Relaxed point defects in Zn6VP3O16 (P1)

Each is one defect in a periodic cell, named by the atoms that it adds and removes. Nearby atoms may have rearranged, and its site needn't be the most stable one. Unless it was free, the lattice is the bulk crystal's, which may come from another functional.

Ru in place of one V atom (O48P9RuV2Zn18, charge -1), loosely relaxed in r2SCAN:
78
Lattice="-5.3471 -8.2924 0.0195 2.5834 -6.0055 7.6155 -8.0379 2.3235 7.6209" pbc="T T T"
O -4.544 -8.918 1.663
O -2.926 -4.39 1.651
Zn -4.755 -4.054 2.02
O -5.869 -5.524 2.55
O -1.423 -1.348 2.472
P -5.343 -9.385 2.945
Ru -2.013 -5.537 2.873
O -4.775 -2.535 3.275
O 0.625 -2.493 3.274
O -2.658 -7.221 3.394
O -8.229 -6.925 3.359
O -5.165 -8.431 4.083
O -3.273 -4.953 4.243
O -7.716 -4.352 4.328
Zn -4.094 -6.832 4.719
Zn -9.568 -7.179 4.798
Zn -3.579 -3.198 4.799
Zn -3.582 -11.206 4.866
O -2.682 -1.587 5.339
O -2.621 -9.684 5.438
O 0.149 -5.662 5.497
O -5.491 -5.852 5.691
O -8.336 -7.612 6.344
O -4.948 -3.431 6.307
O -4.791 -11.662 6.396
O -3.015 -7.438 6.446
O -10.083 -3.346 6.411
P -7.721 -9.034 6.571
P -7.671 -0.539 6.574
P -2.363 -8.828 6.652
P -10.672 -4.772 6.673
P -0.063 -4.77 6.689
P -5.529 -4.807 6.766
O -6.269 -8.885 6.95
O -0.89 -8.646 6.984
O -6.206 -0.392 6.951
O -1.511 -4.581 7.104
O -6.929 -4.587 7.322
Zn -5.035 -1.832 7.455
Zn -10.324 -1.73 7.526
Zn -4.926 -10.079 7.6
Zn -8.062 -6.111 7.582
Zn 2.565 -5.979 7.592
Zn -2.786 -5.918 7.644
O -8.492 -9.641 7.806
O -8.428 -1.146 7.813
O -3.081 -9.497 7.895
O -9.891 -5.427 7.87
O 0.724 -5.345 7.928
O -4.612 -5.259 7.977
O -5.735 -2.279 9.206
O -5.752 -10.678 9.257
O -7.264 -6.732 9.299
O -1.987 -6.57 9.347
Zn -7.594 -10.143 9.491
Zn -7.529 -1.572 9.515
Zn -10.695 -6.118 9.577
Zn -5.464 -6.019 9.618
Zn -0.126 -6.045 9.61
O -9.493 -7.566 10.012
O -4.233 -7.416 10.016
O -3.32 -3.26 10.175
O -8.282 -3.141 10.314
P -8.085 -7.315 10.511
P -2.83 -7.178 10.541
V -4.899 -11.381 10.635
V -4.95 -3.053 10.58
O -7.445 -8.701 10.845
O -5.688 -4.609 10.924
O -7.939 -6.421 11.714
O -2.766 -6.258 11.732
O -10.539 -10.342 11.921
Zn -7.025 -4.868 12.364
Zn -6.315 -8.969 12.467
O -7.831 -11.589 13.042
O -5.368 -7.396 12.978
O -5.706 -5.138 13.932
O -9.536 -10.628 14.707

Ru in place of one V atom (O48P9RuV2Zn18, charge +3), loosely relaxed in r2SCAN:
78
Lattice="-5.3471 -8.2924 0.0195 2.5834 -6.0055 7.6155 -8.0379 2.3235 7.6209" pbc="T T T"
O -3.048 -4.777 1.617
O -4.593 -8.867 1.676
O -1.463 -1.416 2.395
O -5.86 -5.637 2.544
P -5.402 -9.451 2.908
Ru -2.188 -5.425 2.994
O -4.681 -2.657 3.114
O -2.624 -7.04 3.224
O 0.618 -2.543 3.198
O -8.226 -6.985 3.335
O -5.248 -8.544 4.079
O -5.074 -0.509 4.224
O -2.621 -4.452 4.313
O -7.714 -4.418 4.304
Zn -3.564 -11.246 4.817
Zn -9.565 -7.157 4.774
Zn -3.788 -2.737 4.842
O 0.077 -5.708 5.317
O -2.641 -9.678 5.351
O -2.479 -1.491 5.373
O -10.463 -5.65 5.513
Zn -4.962 -7.505 5.607
O -5.196 -5.617 5.552
O -4.887 -11.709 6.245
O -8.247 -7.489 6.337
O -10.044 -3.353 6.386
O -4.829 -3.303 6.384
O -3.15 -7.529 6.489
P -0.135 -4.829 6.535
P -7.626 -8.888 6.588
P -2.452 -8.913 6.628
P -7.655 -0.535 6.636
P -10.678 -4.752 6.698
P -5.428 -4.704 6.744
O -6.117 -8.679 6.901
O -1.591 -4.663 6.928
O -1.012 -8.709 7.094
O -6.871 -4.539 7.175
O -6.232 -0.405 7.169
Zn -5.073 -10.247 7.522
Zn -2.807 -14.179 7.587
Zn -8.038 -5.986 7.614
Zn -2.803 -5.951 7.637
Zn -4.893 -1.742 7.602
O -3.206 -9.667 7.789
O -8.334 -9.501 7.842
O 0.647 -5.394 7.779
O -8.51 -1.172 7.824
O -9.877 -5.335 7.945
O -4.621 -5.273 7.971
O -5.756 -10.718 9.241
O -5.717 -2.359 9.246
O -7.291 -6.636 9.339
O -1.99 -6.557 9.34
Zn -10.745 -6.372 9.37
Zn -7.399 -1.505 9.374
Zn -2.459 -10.09 9.498
Zn -0.112 -6.04 9.521
Zn -7.552 -10.085 9.599
Zn -5.434 -6.051 9.63
O -9.496 -7.56 10.079
O -4.188 -7.427 10.111
O -3.258 -3.248 10.208
O -8.565 -2.983 10.25
P -2.751 -7.228 10.528
V -4.907 -11.446 10.613
P -8.078 -7.253 10.557
V -4.887 -3.094 10.636
O -7.387 -8.609 10.887
O -5.628 -4.649 10.955
O -8.009 -6.339 11.755
O -10.502 -10.386 11.967
Zn -6.908 -4.92 12.424
Zn -6.197 -8.959 12.464
O -5.286 -7.375 13.019
O -5.668 -5.13 13.993
O -9.524 -10.55 14.771
Zn -7.751 -7.71 14.958

Ru in place of one V atom (O48P9RuV2Zn18, charge -2, atomic moments summing to 1 μB), loosely relaxed in r2SCAN:
78
Lattice="-5.3471 -8.2924 0.0195 2.5834 -6.0055 7.6155 -8.0379 2.3235 7.6209" pbc="T T T"
O -4.496 -8.792 1.667
O -2.917 -4.747 1.794
Zn -4.706 -4.195 2.011
O -1.374 -1.308 2.369
O -5.913 -5.573 2.591
P -5.287 -9.437 2.859
O 0.662 -2.56 3.096
O -8.259 -6.973 3.322
O -4.76 -2.617 3.276
Ru -1.777 -5.148 3.38
O -2.523 -6.985 3.527
O -5.103 -8.596 4.105
O -5.248 -0.289 4.09
O -7.839 -4.374 4.258
O -2.178 -3.726 4.353
Zn -4.015 -7.113 4.733
Zn -3.668 -11.237 4.75
Zn -9.472 -7.218 4.945
Zn -3.664 -2.761 4.933
O -0.25 -5.626 5.228
O -2.761 -1.151 5.391
O -2.652 -9.816 5.482
O -4.967 -5.583 5.488
O -4.951 -11.709 6.263
O -3.02 -7.588 6.494
O -8.284 -7.29 6.542
P -0.241 -4.81 6.532
O -4.752 -3.317 6.474
P -10.757 -4.786 6.636
P -7.69 -0.624 6.603
P -2.395 -9 6.724
P -7.746 -8.708 6.691
P -5.335 -4.755 6.699
O -6.264 -8.737 7.047
O -6.799 -4.616 7.023
O -6.227 -0.398 6.987
O -0.948 -8.852 7.128
O -1.632 -4.637 7.112
Zn -5.042 -10.13 7.507
O 0.63 -5.492 7.647
Zn -5.037 -1.711 7.644
Zn -2.809 -6.051 7.675
Zn -10.301 -1.863 7.718
O -8.411 -1.329 7.826
O -3.172 -9.652 7.931
O -8.506 -9.448 7.878
O -9.997 -5.348 7.879
O -4.62 -5.358 7.969
Zn -8.092 -5.166 8.311
O -5.797 -10.77 9.179
O -1.923 -6.676 9.321
O -5.862 -2.396 9.259
O -7.289 -6.721 9.369
Zn -7.599 -10.145 9.462
Zn -0.084 -6.018 9.499
Zn -5.449 -6.128 9.641
Zn -7.813 -1.998 9.625
Zn -10.675 -5.851 9.676
O -8.31 -4.004 9.895
O -4.174 -7.467 10.007
O -9.57 -7.453 10.07
O -3.358 -3.248 10.111
P -8.141 -7.333 10.549
P -2.771 -7.229 10.535
V -4.964 -11.417 10.6
V -4.975 -3.116 10.588
O -7.532 -8.741 10.834
O -5.661 -4.69 10.92
Zn -7.542 -4.66 11.624
O -7.929 -6.524 11.813
O -5.282 -2.131 11.918
Zn -6.381 -8.943 12.475
O -7.912 -11.639 13.029
O -5.258 -7.52 13.003
O -7.59 -9.361 13.985
O -5.784 -5.279 13.99
O -9.636 -10.647 14.635
Zn -5.474 -3.773 15.114

Ru in place of one V atom (O48P9RuV2Zn18, atomic moments summing to 0.9 μB), loosely relaxed in r2SCAN:
78
Lattice="-5.3471 -8.2924 0.0195 2.5834 -6.0055 7.6155 -8.0379 2.3235 7.6209" pbc="T T T"
O -4.576 -8.829 1.705
O -2.869 -4.872 1.829
Zn -4.707 -4.321 1.971
O -1.452 -1.374 2.398
O -5.97 -5.616 2.58
P -5.378 -9.466 2.899
O 0.6 -2.583 3.146
O -4.778 -2.718 3.185
O -8.333 -6.949 3.298
Ru -1.811 -5.36 3.417
O -2.79 -6.97 3.518
O -5.215 -8.642 4.149
O -5.188 -0.482 4.162
O -7.854 -4.362 4.284
O -2.253 -4.014 4.421
Zn -3.669 -11.24 4.801
Zn -9.606 -7.209 4.8
Zn -3.702 -2.825 4.831
Zn -4.155 -7.25 4.902
O -0.202 -5.706 5.335
O -2.637 -9.79 5.449
O -2.586 -1.374 5.352
O -10.479 -5.644 5.484
O -4.964 -5.6 5.49
O -4.952 -11.72 6.285
O -8.281 -7.435 6.354
O -4.809 -3.308 6.391
O -3.011 -7.615 6.535
P -7.717 -0.534 6.538
P -7.669 -8.845 6.604
P -0.233 -4.816 6.597
P -2.365 -9.028 6.723
P -10.717 -4.759 6.682
P -5.346 -4.75 6.682
O -6.257 -0.345 6.928
O -6.212 -8.722 7.014
O -6.815 -4.65 7.025
O -0.914 -8.883 7.128
O -1.627 -4.636 7.152
Zn -5.015 -10.142 7.544
Zn -5.004 -1.677 7.493
Zn 2.545 -5.986 7.573
Zn -8.082 -5.947 7.622
Zn -2.813 -6.049 7.684
O 0.641 -5.46 7.735
O -8.471 -9.463 7.817
Zn -10.282 -1.889 7.752
O -8.447 -1.16 7.79
O -3.125 -9.727 7.913
O -9.912 -5.312 7.918
O -4.606 -5.305 7.958
O -5.829 -10.692 9.206
O -5.693 -2.319 9.183
O -1.96 -6.686 9.338
O -7.318 -6.608 9.326
Zn -7.503 -1.689 9.408
Zn -7.626 -10.041 9.5
Zn -0.125 -6.032 9.536
Zn -5.46 -6.071 9.611
Zn -10.778 -5.841 9.625
O -4.217 -7.457 10.031
O -9.595 -7.336 10.034
O -8.276 -3.266 10.195
O -3.288 -3.195 10.229
P -2.791 -7.308 10.519
P -8.173 -7.179 10.527
V -5.01 -11.395 10.602
V -4.933 -3.073 10.585
O -7.566 -8.589 10.837
O -5.63 -4.648 10.917
O -8.007 -6.31 11.745
O -5.284 -2.117 11.921
Zn -7.013 -4.79 12.331
Zn -6.403 -8.925 12.437
O -5.389 -7.389 12.941
O -5.771 -5.135 13.916
O -7.559 -9.344 13.997
O -9.578 -10.611 14.733

Ru in place of one V atom (O48P9RuV2Zn18, charge +2, atomic moments summing to 0.9 μB), loosely relaxed in r2SCAN:
78
Lattice="-5.3471 -8.2924 0.0195 2.5834 -6.0055 7.6155 -8.0379 2.3235 7.6209" pbc="T T T"
O -3.017 -4.71 1.628
O -4.592 -8.9 1.669
Zn -4.95 -4.104 1.882
O -1.47 -1.434 2.392
O -5.87 -5.609 2.552
P -5.404 -9.479 2.898
Ru -2.207 -5.445 3.051
O -2.713 -7.069 3.174
O -4.697 -2.657 3.154
O 0.606 -2.572 3.193
O -8.233 -6.967 3.332
O -5.253 -8.574 4.073
O -5.111 -0.472 4.208
O -7.722 -4.408 4.313
O -2.553 -4.396 4.358
Zn -3.591 -11.257 4.811
Zn -9.578 -7.144 4.766
Zn -3.728 -2.803 4.843
O -2.659 -9.698 5.366
O 0.056 -5.711 5.378
O -2.5 -1.464 5.358
Zn -4.936 -7.52 5.584
O -5.198 -5.637 5.565
O -4.887 -11.704 6.271
O -8.243 -7.472 6.33
O -10.056 -3.343 6.382
O -4.81 -3.319 6.389
O -3.134 -7.536 6.488
P -7.634 -8.874 6.578
P -2.437 -8.925 6.636
P -0.13 -4.822 6.589
P -7.645 -0.531 6.601
P -10.681 -4.747 6.681
P -5.419 -4.716 6.752
O -6.121 -8.681 6.891
O -1.571 -4.646 7.026
O -0.993 -8.731 7.073
O -6.208 -0.385 7.082
O -6.859 -4.536 7.185
Zn -10.311 -1.726 7.437
Zn -5.052 -10.226 7.541
Zn -2.79 -14.207 7.583
Zn -8.042 -5.973 7.615
Zn -2.794 -5.967 7.648
Zn -4.914 -1.726 7.571
O -3.19 -9.656 7.813
O -8.343 -9.492 7.829
O 0.685 -5.374 7.819
O -8.47 -1.165 7.803
O -9.883 -5.348 7.913
O -4.615 -5.286 7.979
O -5.766 -10.695 9.245
O -5.72 -2.345 9.222
O -7.284 -6.64 9.329
O -1.975 -6.589 9.343
Zn -10.746 -6.301 9.41
Zn -7.456 -1.585 9.398
Zn -0.103 -6.039 9.541
Zn -7.567 -10.078 9.587
Zn -5.431 -6.055 9.647
O -9.497 -7.547 10.053
O -4.188 -7.435 10.097
O -3.27 -3.246 10.188
O -8.569 -3.033 10.223
P -8.086 -7.248 10.545
P -2.755 -7.238 10.536
V -4.913 -11.424 10.614
V -4.901 -3.085 10.611
O -7.402 -8.608 10.881
O -5.647 -4.634 10.947
O -8.01 -6.334 11.74
O -10.514 -10.38 11.945
Zn -6.937 -4.898 12.417
Zn -6.222 -8.957 12.467
O -5.291 -7.373 12.986
O -7.887 -11.629 13.092
O -5.669 -5.129 13.964
O -9.529 -10.559 14.756

In in place of one V atom (InO48P9V2Zn18, charge -2), relaxed in r2SCAN:
78
Lattice="-5.3471 -8.2924 0.0195 2.5834 -6.0055 7.6155 -8.0379 2.3235 7.6209" pbc="T T T"
O -4.576 -9.042 1.707
O -2.823 -4.436 1.811
Zn -4.67 -4.097 1.892
O -1.517 -1.46 2.365
O -5.845 -5.442 2.625
P -5.452 -9.572 2.904
O 0.493 -2.691 3.231
O -4.742 -2.595 3.224
O -8.208 -6.905 3.315
O -3.015 -7.135 3.422
In -1.96 -5.404 3.432
O -5.342 -8.695 4.12
O -5.254 -0.296 4.052
O -7.804 -4.355 4.352
Zn -9.582 -7.141 4.748
Zn -4.382 -7.086 4.725
Zn -3.628 -11.229 4.805
Zn -3.724 -3.063 4.831
O -2.921 -4.745 5.1
O -2.683 -1.509 5.334
O -2.633 -9.729 5.395
O -10.368 -5.567 5.517
O -5.571 -5.801 5.567
O -0.019 -5.676 5.652
O -5.145 -3.356 6.253
O -4.743 -11.649 6.413
O -8.356 -7.556 6.358
O -3.058 -7.494 6.382
O -10.096 -3.309 6.495
P -7.728 -8.968 6.57
P -2.365 -8.861 6.607
P -7.652 -0.526 6.551
P -5.608 -4.783 6.685
P -10.67 -4.74 6.748
P 0.001 -4.728 6.829
O -0.899 -8.705 6.948
Zn -2.799 -5.624 6.923
O -6.176 -0.351 6.91
O -6.271 -8.814 6.952
O -6.988 -4.632 7.301
Zn -5.033 -1.78 7.445
O -1.353 -4.486 7.467
Zn -4.938 -10.039 7.578
Zn -7.976 2.254 7.588
Zn -8.145 -6.106 7.67
Zn -10.28 -1.668 7.696
O -8.478 -9.605 7.807
O -4.6 -5.245 7.808
O -8.355 -1.177 7.819
O -3.078 -9.535 7.853
O -9.931 -5.374 7.981
O 0.89 -5.299 7.982
O -5.638 -2.302 9.196
O -5.712 -10.582 9.27
O -7.192 -6.731 9.294
O -1.967 -6.644 9.255
Zn -7.552 -10.048 9.497
Zn -5.339 -6.047 9.492
Zn -0.167 -6.047 9.548
Zn -7.548 -1.879 9.473
Zn -10.779 -6.056 9.705
O -9.462 -7.452 9.981
O -4.197 -7.466 10.006
O -3.206 -3.175 10.26
P -8.057 -7.234 10.514
P -2.764 -7.209 10.452
O -8.089 -3.385 10.478
V -4.896 -11.336 10.645
V -4.862 -3.058 10.58
O -5.511 -4.655 10.849
O -7.474 -8.632 10.897
O -7.917 -6.299 11.683
O -10.591 -10.408 11.944
Zn -7.207 -4.5 11.916
Zn -6.359 -8.942 12.532
O -5.313 -7.43 12.982
O -5.709 -5.156 13.918
O -9.549 -10.623 14.737

In in place of one V atom (InO48P9V2Zn18), relaxed in r2SCAN:
78
Lattice="-5.3471 -8.2924 0.0195 2.5834 -6.0055 7.6155 -8.0379 2.3235 7.6209" pbc="T T T"
O -4.632 -8.962 1.718
Zn -4.916 -4.113 2.04
O -2.995 -4.451 2.108
O -1.536 -1.467 2.343
O -6.011 -5.565 2.582
P -5.465 -9.604 2.887
O 0.524 -2.71 3.145
O -8.343 -6.919 3.34
O -4.865 -2.568 3.265
O -2.416 -4.069 3.448
O -2.987 -7.174 3.521
In -1.416 -5.973 3.617
O -5.316 -0.269 4.127
O -5.357 -8.799 4.156
O -7.895 -4.321 4.289
Zn -3.534 -2.962 4.668
Zn -3.671 -11.237 4.767
Zn -9.663 -7.081 4.84
Zn -4.327 -7.344 4.86
O 0.028 -5.75 5.349
O -5.028 -5.651 5.431
O -2.659 -1.404 5.352
O -2.605 -9.834 5.462
O -10.445 -5.484 5.581
O -4.948 -11.721 6.278
O -4.731 -3.353 6.264
O -8.301 -7.422 6.351
O -3.029 -7.625 6.481
P -7.687 -8.837 6.574
P -5.343 -4.756 6.603
P -0.184 -4.831 6.582
O -10.111 -3.259 6.645
P -7.669 -0.523 6.625
P -2.381 -9.026 6.714
P -10.713 -4.693 6.842
O -6.209 -8.708 6.915
O -1.661 -4.72 6.892
O -6.19 -0.419 6.933
O -6.804 -4.61 6.979
O -0.941 -8.862 7.157
Zn -4.921 -1.77 7.441
Zn -5.06 -10.126 7.518
Zn -8.082 -5.881 7.648
Zn -2.821 -14.222 7.681
Zn -2.822 -6.08 7.652
O -8.42 -9.457 7.825
O 0.598 -5.411 7.802
O -3.175 -9.696 7.902
O -4.597 -5.293 7.885
O -8.382 -1.116 7.892
O -9.938 -5.361 8.031
Zn -10.242 -1.7 7.953
O -5.848 -10.656 9.198
O -5.52 -2.308 9.192
O -7.292 -6.647 9.302
O -1.999 -6.604 9.347
Zn -5.477 -5.985 9.529
Zn -7.439 -1.908 9.455
Zn -7.596 -9.885 9.562
Zn -0.15 -6.036 9.627
Zn -10.822 -6.064 9.702
O -7.976 -3.609 9.947
O -4.261 -7.386 9.999
O -9.53 -7.453 10.061
O -3.146 -3.077 10.36
P -2.866 -7.172 10.542
P -8.131 -7.144 10.543
V -5.051 -11.359 10.611
V -4.814 -3.038 10.621
O -5.381 -4.674 10.937
O -7.463 -8.485 10.973
O -8.071 -6.115 11.662
O -5.272 -2.122 11.957
Zn -6.721 -4.891 12.32
Zn -6.414 -8.946 12.629
O -5.465 -7.328 13.016
O -5.676 -5.096 14.008
O -9.583 -10.551 14.868

In in place of one V atom (InO48P9V2Zn18, charge +2), loosely relaxed in r2SCAN:
78
Lattice="-5.3471 -8.2924 0.0195 2.5834 -6.0055 7.6155 -8.0379 2.3235 7.6209" pbc="T T T"
O -4.649 -8.928 1.689
Zn -4.862 -3.984 1.845
O -1.529 -1.509 2.33
O -5.859 -5.503 2.54
O -2.459 -4.307 2.778
P -5.496 -9.479 2.897
O -3.087 -7.075 3.281
O -8.282 -6.867 3.257
O -4.701 -2.679 3.291
O 0.545 -2.526 3.307
Zn -4.867 -6.702 3.868
O -5.496 -8.511 4.05
O -2.225 -4.437 4.2
O -7.838 -4.329 4.217
O -5.229 -0.39 4.176
In -1.653 -6.585 4.549
Zn -3.538 -11.176 4.813
Zn -9.628 -7.146 4.773
Zn -3.498 -3.071 4.891
O 0.149 -5.811 5.38
O -4.829 -5.631 5.441
O -2.618 -1.468 5.397
O -2.333 -9.919 5.58
O -4.891 -11.726 6.264
O -8.368 -7.455 6.28
O -9.99 -3.388 6.385
O -2.136 -7.603 6.474
O -4.686 -3.405 6.458
P -7.773 -8.854 6.601
P -10.694 -4.769 6.64
P -5.268 -4.841 6.649
P -0.113 -4.834 6.582
P -7.619 -0.462 6.607
P -2.25 -9.118 6.845
O -1.607 -4.785 6.838
O -6.139 -0.449 6.866
O -6.334 -8.648 7.042
O -6.742 -4.741 6.958
Zn -5.185 -10.102 7.389
Zn -8.049 -5.995 7.538
Zn -5.036 -1.831 7.592
Zn -2.78 -14.113 7.671
Zn -2.75 -6.119 7.694
O -1.088 -9.512 7.82
O -3.447 -9.336 7.806
O -9.906 -5.423 7.833
O 0.639 -5.367 7.836
Zn -10.024 -2.116 7.845
O -8.351 -1.114 7.812
O -8.555 -9.413 7.853
O -4.553 -5.488 7.902
O -5.854 -10.609 9.177
O -5.958 -2.381 9.238
O -7.345 -6.486 9.339
O -1.982 -6.696 9.381
Zn -7.628 -9.809 9.546
Zn -5.403 -6.182 9.549
Zn -10.821 -5.988 9.506
Zn -0.147 -6.086 9.621
Zn -7.705 -1.637 9.617
O -9.417 -2.694 9.712
O -4.207 -7.551 10.134
O -9.588 -7.366 10.085
O -3.358 -2.986 10.095
V -5.001 -11.32 10.517
P -8.19 -7.043 10.532
P -2.786 -7.298 10.604
V -4.977 -3.052 10.55
O -5.499 -4.709 10.829
O -7.477 -8.358 10.955
O -8.172 -5.964 11.664
O -5.343 -2.161 11.921
Zn -6.562 -5.038 12.385
Zn -6.259 -8.85 12.471
O -5.541 -7.139 12.938
O -7.993 -11.606 13.007
O -5.563 -5.01 14.051
O -9.518 -10.494 14.767

In in place of one V atom (InO48P9V2Zn18, charge +4), loosely relaxed in r2SCAN:
78
Lattice="-5.3471 -8.2924 0.0195 2.5834 -6.0055 7.6155 -8.0379 2.3235 7.6209" pbc="T T T"
O -4.617 -8.851 1.706
O -1.47 -1.461 2.418
O -5.877 -5.595 2.513
O -0.994 -5.091 2.772
P -5.409 -9.459 2.923
O -1.908 -4.188 3.111
O -3.016 -6.891 3.2
O -4.718 -2.699 3.174
O -8.32 -6.922 3.252
O 0.637 -2.52 3.266
Zn -4.848 -6.695 3.868
O -5.308 -8.532 4.116
O -7.841 -4.367 4.149
O -2.508 -4.512 4.236
O -5.192 -0.504 4.223
In -1.578 -6.866 4.597
Zn -9.671 -7.162 4.732
Zn -3.475 -11.194 4.817
Zn -3.724 -2.846 4.854
O 0.108 -5.847 5.406
O -4.732 -5.608 5.415
O -2.54 -1.495 5.391
O -2.355 -9.842 5.552
O -4.875 -11.747 6.213
O -8.436 -7.486 6.267
O -4.765 -3.377 6.405
O -2.233 -7.566 6.504
P -7.784 -8.854 6.594
P -10.729 -4.756 6.606
P -5.283 -4.833 6.6
P -0.12 -4.83 6.586
P -7.702 -0.505 6.709
P -2.344 -9.085 6.846
O -6.771 -4.802 6.81
O -1.606 -4.722 6.851
O -6.237 -0.497 7.006
O -6.361 -8.61 7.064
Zn -5.278 -10.141 7.302
Zn -10.152 -1.897 7.401
Zn -8.069 -6.003 7.48
Zn -5.018 -1.842 7.599
Zn -2.793 -14.074 7.681
Zn -2.773 -6.001 7.707
O -1.185 -9.474 7.827
O -8.562 -9.441 7.836
O -3.553 -9.334 7.768
O 0.629 -5.358 7.842
O -9.89 -5.323 7.815
O -4.594 -5.421 7.887
O -8.457 -1.19 7.923
O -5.847 -10.683 9.118
O -5.855 -2.509 9.228
O -7.369 -6.422 9.311
Zn -2.556 -9.99 9.405
O -2.02 -6.64 9.376
Zn -10.804 -5.909 9.446
Zn -7.597 -9.848 9.498
Zn -5.427 -6.173 9.511
Zn -0.147 -6.122 9.594
Zn -7.479 -1.604 9.561
O -4.239 -7.537 10.131
O -9.608 -7.277 10.11
O -3.264 -3.027 10.159
V -5.031 -11.395 10.474
P -8.174 -7.033 10.496
P -2.811 -7.292 10.57
V -4.886 -3.116 10.591
O -7.469 -8.36 10.87
O -5.391 -4.774 10.889
O -8.095 -6.008 11.691
O -5.319 -2.192 11.922
Zn -6.229 -8.875 12.356
Zn -6.488 -5.005 12.417
O -8.063 -11.677 13.036
O -5.642 -7.189 13.057
O -7.461 -9.395 13.859
O -5.66 -5.061 14.171
O -9.538 -10.463 14.763

In in place of one V atom (InO48P9V2Zn18, charge -1, atomic moments summing to 0.8 μB), loosely relaxed in r2SCAN:
78
Lattice="-5.3471 -8.2924 0.0195 2.5834 -6.0055 7.6155 -8.0379 2.3235 7.6209" pbc="T T T"
O -4.606 -8.991 1.709
O -2.815 -4.514 1.835
Zn -4.662 -4.181 1.914
O -1.515 -1.479 2.385
O -5.895 -5.474 2.608
P -5.439 -9.59 2.903
O 0.523 -2.706 3.188
O -4.714 -2.604 3.199
O -8.243 -6.913 3.314
In -1.823 -5.497 3.368
O -2.992 -7.138 3.514
O -5.322 -8.747 4.144
O -5.236 -0.323 4.062
O -7.83 -4.354 4.338
Zn -3.619 -11.244 4.787
Zn -4.346 -7.227 4.844
Zn -9.594 -7.131 4.761
Zn -3.694 -2.954 4.822
O -2.808 -4.638 5.018
O -2.658 -1.436 5.324
O -2.65 -9.742 5.416
O -5.357 -5.719 5.53
O -0.074 -5.674 5.545
O -10.424 -5.59 5.539
O -8.316 -7.488 6.345
O -4.995 -3.338 6.31
O -4.819 -11.66 6.364
O -3.05 -7.531 6.461
O -10.136 -3.313 6.478
P -7.674 -0.525 6.538
P -7.7 -8.901 6.569
P -2.364 -8.921 6.651
P -5.498 -4.765 6.695
P -0.087 -4.743 6.739
P -10.706 -4.74 6.756
O -6.238 -8.768 6.946
O -6.2 -0.328 6.896
O -0.904 -8.752 7.001
O -6.912 -4.624 7.223
O -1.49 -4.51 7.286
Zn -2.765 -5.928 7.53
Zn -5.014 -1.719 7.451
Zn -4.959 -10.063 7.569
Zn -8.131 -6.028 7.659
Zn -10.269 -1.714 7.728
O -8.462 -9.534 7.796
O -8.36 -1.174 7.814
O -3.086 -9.6 7.881
O -4.596 -5.276 7.888
O 0.767 -5.333 7.911
O -9.934 -5.338 7.993
O -5.757 -10.606 9.245
O -5.584 -2.308 9.19
O -7.244 -6.688 9.307
O -1.96 -6.627 9.267
Zn -7.49 -1.897 9.431
Zn -7.577 -9.999 9.496
Zn -5.401 -6.063 9.555
Zn -0.117 -6.045 9.59
Zn -10.811 -5.995 9.695
O -4.189 -7.472 9.985
O -9.513 -7.406 10.018
O -3.17 -3.164 10.271
O -7.962 -3.438 10.424
P -8.101 -7.201 10.533
P -2.773 -7.228 10.472
V -4.941 -11.339 10.63
V -4.826 -3.058 10.588
O -7.506 -8.601 10.894
O -5.436 -4.669 10.89
O -7.938 -6.279 11.709
O -10.566 -10.412 11.951
Zn -7.092 -4.549 11.983
Zn -6.391 -8.939 12.525
O -5.324 -7.433 12.97
O -5.759 -5.158 13.898
O -9.578 -10.628 14.776
Zn -5.455 -3.745 15.19

In in place of one V atom (InO48P9V2Zn18, charge +1, atomic moments summing to 0.9 μB), loosely relaxed in r2SCAN:
78
Lattice="-5.3471 -8.2924 0.0195 2.5834 -6.0055 7.6155 -8.0379 2.3235 7.6209" pbc="T T T"
O -4.684 -8.909 1.791
Zn -5.106 -3.985 2.064
O -3.158 -4.423 2.401
O -6.051 -5.539 2.582
O -1.534 -1.434 2.568
P -5.43 -9.574 3.006
O 0.565 -2.693 3.203
O -8.366 -6.908 3.314
O -4.878 -2.525 3.335
O -2.926 -7.081 3.434
In -1.165 -6.184 3.621
O -2.606 -4.205 3.617
O -5.185 -8.824 4.292
O -7.942 -4.288 4.286
Zn -3.579 -11.213 4.799
Zn -9.665 -7.089 4.821
Zn -3.617 -2.898 4.789
Zn -4.11 -7.355 4.898
O 0.145 -5.766 5.255
O -4.948 -5.705 5.435
O -2.62 -1.418 5.388
O -2.358 -9.988 5.546
O -4.919 -11.749 6.253
O -8.314 -7.425 6.312
O -4.691 -3.409 6.339
O -2.678 -7.715 6.444
P -0.161 -4.864 6.505
P -7.695 -8.821 6.599
P -5.277 -4.834 6.621
O -10.035 -3.364 6.572
P -7.643 -0.438 6.642
O -1.653 -4.793 6.733
P -2.213 -9.173 6.808
P -10.739 -4.746 6.763
O -6.153 -0.53 6.838
O -6.23 -8.671 6.973
O -6.734 -4.679 6.999
Zn -5.108 -10.142 7.475
O -0.848 -9.208 7.474
Zn -8.1 -5.887 7.55
Zn -4.908 -1.817 7.491
Zn -2.737 -6.153 7.61
Zn -2.831 -14.118 7.752
O 0.559 -5.469 7.754
O -3.243 -9.687 7.893
O -8.446 -9.418 7.853
O -9.972 -5.47 7.926
O -4.518 -5.394 7.881
O -8.377 -0.968 7.887
Zn -9.996 -2.141 8.169
O -5.873 -10.625 9.193
O -5.605 -2.325 9.209
O -7.342 -6.588 9.253
O -1.996 -6.625 9.354
O -8.715 -3.132 9.437
Zn -7.422 -1.76 9.438
Zn -5.474 -6.047 9.47
Zn -7.607 -9.84 9.594
Zn -0.143 -6.061 9.635
Zn -10.863 -6.005 9.623
O -4.272 -7.425 10
O -9.583 -7.397 10.059
O -3.179 -3.077 10.282
P -8.179 -7.071 10.487
P -2.888 -7.146 10.549
V -5.095 -11.338 10.608
V -4.835 -3.06 10.605
O -5.541 -4.662 10.831
O -7.487 -8.367 10.979
O -8.122 -5.928 11.539
O -2.812 -6.21 11.716
O -5.265 -2.149 11.937
Zn -6.551 -5.114 12.421
Zn -6.395 -8.852 12.604
O -5.639 -7.112 12.995
O -8.008 -11.556 13.113
O -5.477 -4.953 14.042
O -9.57 -10.493 14.878
